Relaxed structures: amorphous Nb60Bi40 oxide

A learned potential made each cell by melting and quenching, and DFT then relaxed it at 0 K.

A cell of the glass, with its volume free (Bi13Nb19O67), relaxed in r2SCAN+rVV10:
99
Lattice="11.4328 0 0 0 11.4328 0 0 0 11.4328" pbc="T T T"
O 0.746 0.725 0.024
O 2.019 9.677 0.091
O 1.559 3.446 0.192
Bi 3.393 7.898 0.285
Bi 6.93 4.925 0.423
O 10.349 9.979 0.423
O 8.049 3.05 0.485
Nb 0.792 5.56 0.526
O 7.369 0.395 0.866
Nb 3.257 3.44 0.908
O 5.394 8.397 1.035
Nb 6.348 9.971 0.99
Nb 0.655 10.594 0.952
O 0.207 7.133 1.149
O 10.636 4.519 1.176
O 3.372 1.458 1.387
O 10.031 1.399 1.631
O 2.12 5.15 1.87
Bi 9.823 8.17 2.041
Nb 8.215 1.509 2.14
O 8.096 5.69 2.207
O 7.739 9.488 2.201
O 5.167 10.843 2.325
O 2.559 8.194 2.608
O 1.744 11.098 2.561
Nb 9.605 4.802 2.69
O 11.416 9.505 2.681
O 3.845 3.697 2.769
Nb 3.651 0.287 2.88
O 6.604 2.387 2.867
O 9.136 3.137 3.343
O 8.329 0.276 3.555
O 10.494 6.163 3.567
O 0.709 3.455 3.712
Nb 1.69 9.257 3.718
Nb 2.306 4.345 3.823
O 4.072 1.399 4.245
O 9.21 8.524 4.213
Nb 7.963 9.871 4.237
O 3.167 10.311 4.362
O 1.861 5.944 4.578
Bi 10.606 2.163 4.822
Bi 5.851 2.681 4.779
O 6.429 9.137 4.826
O 0.918 8.4 5.247
O 3.081 3.639 5.484
O 8.113 2.288 5.614
Bi 11.391 6.103 5.634
O 10.091 4.057 5.763
O 6.133 0.774 5.978
O 8.487 10.562 6.019
O 0.954 2.204 6.292
Bi 6.969 7.354 6.32
O 7.268 4.976 6.39
O 4.871 6.849 6.481
O 1.282 11.026 6.516
Bi 3.514 11.284 6.506
Nb 7.799 0.701 6.809
O 9.985 1.105 6.965
Nb 8.523 3.817 6.995
O 1.129 4.727 7.073
Nb 2.396 3.211 7.219
O 3.146 9.253 7.264
Bi 0.973 9.059 7.38
O 4.383 3.249 7.75
Nb 0.247 0.961 7.794
O 5.886 8.752 7.822
O 11.117 6.64 7.999
Nb 4.136 7.597 8.004
O 2.464 1.377 8.074
O 7.796 2.325 8.091
O 2.249 7.1 8.113
O 8.242 7.321 8.165
O 9.298 4.682 8.404
O 7.245 11.169 8.483
O 4.574 11.303 8.599
Nb 1.123 5.668 8.852
O 0.036 10.787 8.866
O 0.225 2.289 9.026
O 2.455 4.178 8.995
O 4.578 6.014 9.024
Nb 9.421 6.522 9.328
Nb 5.837 10.021 9.294
Nb 4.582 4.146 9.403
O 6.388 3.979 9.805
O 4.356 8.616 9.768
Bi 9.519 10.139 9.845
O 10.232 8.02 10.048
Bi 3.236 0.571 10.235
O 9.284 0.975 10.201
Bi 7.27 1.71 10.25
O 11.217 5.231 10.172
O 4.112 2.491 10.578
O 1.962 6.31 10.591
O 7.193 9.54 10.647
O 8.394 5.993 10.81
O 5.115 10.899 10.998
Bi 10.721 2.385 11.151
O 4.234 4.768 11.425

A cell of the glass, with its volume free (Bi13Nb19O67), relaxed in r2SCAN+rVV10:
99
Lattice="11.4212 0 0 0 11.4212 0 0 0 11.4212" pbc="T T T"
O 1.495 3.87 0.049
Nb 5.392 4.517 0.009
O 4.626 0.775 0.121
O 7.268 9.42 0.241
O 10.436 7.904 0.288
O 1.803 0.527 0.392
O 7.436 0.683 0.865
Bi 11.26 4.865 0.955
O 10.042 3.118 1.233
O 4.6 3.272 1.253
O 9.698 10.44 1.335
Nb 5.85 1.81 1.372
O 6.33 5.384 1.353
Nb 7.917 10.46 1.722
O 0.826 9.663 1.866
Nb 10.618 8.666 2.106
Nb 1.944 11.237 2.097
O 7.163 3.033 2.364
O 3.448 10.308 2.434
O 8.943 5.546 2.545
O 8.618 8.501 2.595
O 5.501 0.904 2.886
O 11.247 7.109 2.864
O 2.722 1.457 3.005
Nb 7.348 4.798 3.019
O 6.482 9.67 3.014
Bi 9.84 2.087 3.166
O 6.469 6.595 3.541
O 8.381 0.053 3.556
O 0.554 0.334 3.58
O 0.334 3.066 3.736
O 10.593 9.515 3.953
Nb 7.307 8.108 4.115
Bi 4.953 10.661 4.161
O 8.926 3.753 4.288
Nb 1.743 2.06 4.461
Bi 10.403 5.824 4.504
O 6.515 4.366 4.827
O 1.898 9.02 4.895
Nb 0.506 10.278 4.905
O 8.666 7.036 5.131
O 2.732 3.423 5.191
O 5.849 8.672 5.255
O 8.317 9.465 5.457
Nb 8.267 11.343 5.457
O 2.12 0.301 5.585
O 6.544 0.442 5.593
O 9.734 1.292 5.637
O 1.715 5.671 5.647
O 11.228 7.472 5.828
Bi 4.623 5.101 5.92
Bi 7.889 3.271 6.138
O 3.679 7.282 6.132
Nb 1.773 7.544 6.163
O 0.875 2.341 6.512
O 11.121 10.295 6.549
O 11.03 4.749 6.749
O 4.171 1.789 6.824
Nb 1.468 4.145 6.809
O 3.972 9.961 6.78
Bi 9.47 8.27 6.945
O 5.946 6.541 6.968
O 8.605 5.077 7.127
Nb 3.185 0.148 7.237
Nb 5.114 8.375 7.201
O 5.927 4.011 7.453
O 8.723 11.287 7.513
Bi 10.757 1.013 7.593
O 3.111 4.409 7.796
O 1.566 8.011 7.883
O 6.483 9.43 7.89
Nb 5.23 2.322 8.364
O 9.895 2.844 8.428
Nb 7.021 5.652 8.405
Nb 10.195 4.819 8.533
O 7.902 7.243 8.542
O 1.96 11.267 8.546
O 6.914 1.761 8.6
O 0.877 4.344 8.77
O 4.315 7.893 8.807
O 4.485 0.458 8.88
O 10.55 6.716 8.864
Bi 7.509 10.766 9.194
O 8.27 4.538 9.444
O 9.126 9.344 9.555
O 2.408 2.07 9.715
Bi 0.339 8.384 9.736
O 4.555 3.293 9.818
Nb 2.47 3.895 9.915
O 6.06 5.796 9.995
Nb 3.203 0.259 10.438
O 10.334 4.551 10.533
O 3.111 9.856 10.578
Bi 8.835 2.805 10.667
O 1.695 7.134 10.686
Bi 3.706 7.689 10.837
Bi 8.41 7.776 10.814
O 3.658 5.294 10.88
O 6.715 3.098 11.208

A cell of the glass, with its volume free (Bi13Nb19O67), relaxed in r2SCAN+rVV10:
99
Lattice="11.5531 0 0 0 11.5531 0 0 0 11.5531" pbc="T T T"
O 4.729 6.471 0.085
O 9.845 3.325 0.411
O 10.546 9.373 0.409
O 6.912 10.97 0.466
O 7.478 5.997 0.565
Nb 7.887 3.78 0.783
Nb 8.786 10.031 0.779
O 3.772 11.429 0.81
O 1.119 11.508 0.965
O 3.467 3.106 1.147
O 7.505 8.525 1.105
Nb 2.249 1.755 1.247
O 7.687 1.984 1.299
O 0.66 2.784 1.283
Nb 5.242 10.406 1.267
O 6.005 3.96 1.643
O 11.399 5.593 1.8
O 2.054 7.278 1.876
Nb 10.765 3.85 2.17
O 8.914 4.627 2.331
O 4.531 8.924 2.374
O 9.007 10.774 2.433
Bi 8.22 6.726 2.508
O 5.937 11.072 2.941
O 2.399 1.136 3.013
O 11.094 8.629 2.962
O 9.912 2.236 3.108
Nb 3.024 8.124 3.198
Nb 0.074 6.888 3.276
Bi 7.996 1.047 3.396
Nb 5.289 4.025 3.436
O 6.356 6.047 3.369
O 3.582 4.893 3.458
Bi 0.221 10.607 3.482
O 2.201 9.69 3.695
O 0.127 3.729 3.88
O 4.469 2.357 3.975
O 6.943 3.299 4.188
O 10.24 6.306 4.193
O 1.595 6.968 4.404
O 4.18 7.353 4.557
Nb 2.869 1.71 4.818
O 6.729 8.534 4.83
Bi 5.216 10.178 4.795
O 9.929 0.431 4.882
Nb 10.844 2.305 4.932
O 0.904 1.251 5.059
Nb 6.172 6.808 5.194
O 5.227 4.877 5.361
Bi 3.096 5.564 5.421
O 6.375 0.268 5.513
O 0.069 10.035 5.618
O 3.374 0.207 5.812
O 9.18 2.821 5.802
O 2.618 3.28 5.791
O 7.657 5.96 5.885
Bi 7.226 3.842 6.293
Nb 10.153 10.84 6.549
O 11.395 3.199 6.636
O 8.317 10.442 6.559
O 5.133 7.011 6.932
O 3.148 9.121 6.993
Bi 1.939 10.963 7.317
Nb 6.77 0.171 7.366
O 5.751 9.781 7.445
O 10.691 0.72 7.509
O 7.891 1.624 7.548
Nb 9.778 2.755 7.906
Bi 1.565 3.578 7.917
O 2.228 1.568 8.003
O 8.885 4.279 7.998
Nb 4.493 8.382 8.004
O 5.22 1.036 8.118
O 10.3 9.5 8.148
Bi 7.97 8.808 8.286
O 7.473 10.812 9.005
O 11.408 3.056 9.163
Nb 3.808 1.489 9.348
O 3.545 3.38 9.29
O 3.451 7.617 9.328
O 3.198 11.049 9.336
O 6.301 7.65 9.445
O 9.236 1.974 9.608
O 0.529 10.576 9.939
O 0.326 7.623 10.048
Nb 10.8 9.061 10.037
O 8.878 8.683 10.253
Bi 7.415 0.996 10.505
O 7.125 3.693 10.675
O 2.287 1.373 10.826
O 5.015 1.759 10.772
Bi 10.912 1.678 10.855
Nb 2.08 10.81 11.042
Bi 2.375 7.02 11.113
Bi 4.838 3.96 11.188
O 9.257 11.551 11.233
Nb 6.26 7.463 11.301
O 5.269 9.077 11.429
O 2.431 9.072 11.491

A cell of the glass, with its volume free (Bi13Nb19O67), relaxed in r2SCAN+rVV10:
99
Lattice="11.4656 0 0 0 11.4656 0 0 0 11.4656" pbc="T T T"
Bi 9.615 7.386 0.161
O 7.434 0.303 0.275
O 9.848 9.993 0.342
O 11.136 1.082 0.37
O 4.146 4.833 0.443
O 7.988 5.897 0.7
O 8.538 3.019 1.02
O 3.644 8.923 1.047
O 0.062 7.153 1.164
Nb 5.215 7.93 1.234
O 2.719 0.14 1.31
O 1.748 4.735 1.293
Bi 6.592 2.054 1.386
O 6.66 9.024 1.498
O 6.326 4.435 1.635
O 10.242 4.833 1.991
Bi 1.848 9.611 1.983
Nb 8.32 4.65 2.142
Bi 8.329 10.223 2.069
O 4.035 2.482 2.336
Nb 0.47 5.762 2.314
O 9.132 8.241 2.353
O 5.455 11.46 2.377
Bi 3.641 4.614 2.491
O 4.956 6.767 2.592
Nb 3.912 0.67 2.911
O 1.788 6.849 3.323
O 7.772 3.085 3.402
O 7.947 5.682 3.706
O 2.799 10.723 3.663
O 0.967 4.368 3.972
O 10.808 6.509 3.953
Bi 8.796 7.659 4.445
O 0.812 9.202 4.445
O 8.428 9.906 4.449
O 10.293 2.693 4.746
O 4.507 1.106 4.784
O 1.941 1.895 4.805
Nb 0.717 7.411 4.898
Bi 5.955 5.714 4.982
O 6.383 7.833 5.023
Nb 8.406 2.61 5.092
O 7.77 0.911 5.167
Nb 0.632 3.113 5.243
O 3.738 3.996 5.659
Bi 1.683 10.805 5.733
O 7.253 3.891 5.916
O 4.187 6.823 5.897
Nb 3.758 2.142 6.09
O 10.592 7.976 6.102
O 3.365 9.514 6.119
O 6.037 10.269 6.053
Nb 7.832 10.618 6.101
Nb 4.948 8.605 6.228
O 1.462 6.576 6.375
O 9.944 10.954 6.59
O 1.159 3.824 6.936
O 0.12 1.411 7.051
O 8.991 2.572 7.083
O 6.687 5.93 7.15
O 8.304 8.973 7.144
Bi 3.072 5.448 7.217
O 2.634 1.157 7.287
O 5.099 2.154 7.363
O 0.85 9.531 7.398
Nb 10.53 9.272 7.535
Nb 7.728 4.423 7.822
O 9.427 5.17 7.783
O 7.929 0.212 7.865
Nb 9.787 1.109 7.969
O 5.355 8.41 8.019
Nb 1.293 2.188 8.506
O 3.044 3.288 8.632
O 6.955 2.957 8.666
Bi 11.181 5.981 8.718
Bi 7.286 7.792 8.691
O 10.851 2.547 8.965
O 10.262 7.967 8.973
O 10.498 10.781 9.035
Nb 5.085 2.576 9.26
O 1.382 0.685 9.648
O 5.635 0.657 9.585
O 4.799 4.538 9.622
O 7.34 5.268 9.665
O 2.269 5.819 9.729
Nb 7.399 0.059 9.868
O 9.056 1.222 9.853
O 7.414 9.702 9.852
O 1.218 3.318 10.307
Nb 2.836 4.316 10.498
O 10.411 5.528 10.591
O 3.776 2.069 10.678
Bi 3.171 11.433 10.691
Nb 11.099 10.998 10.858
O 6.214 3.046 10.956
Bi 10.396 3.046 11.115
O 5.606 6.943 11.126
Nb 6.185 5.036 11.174
O 1.185 10.041 11.247
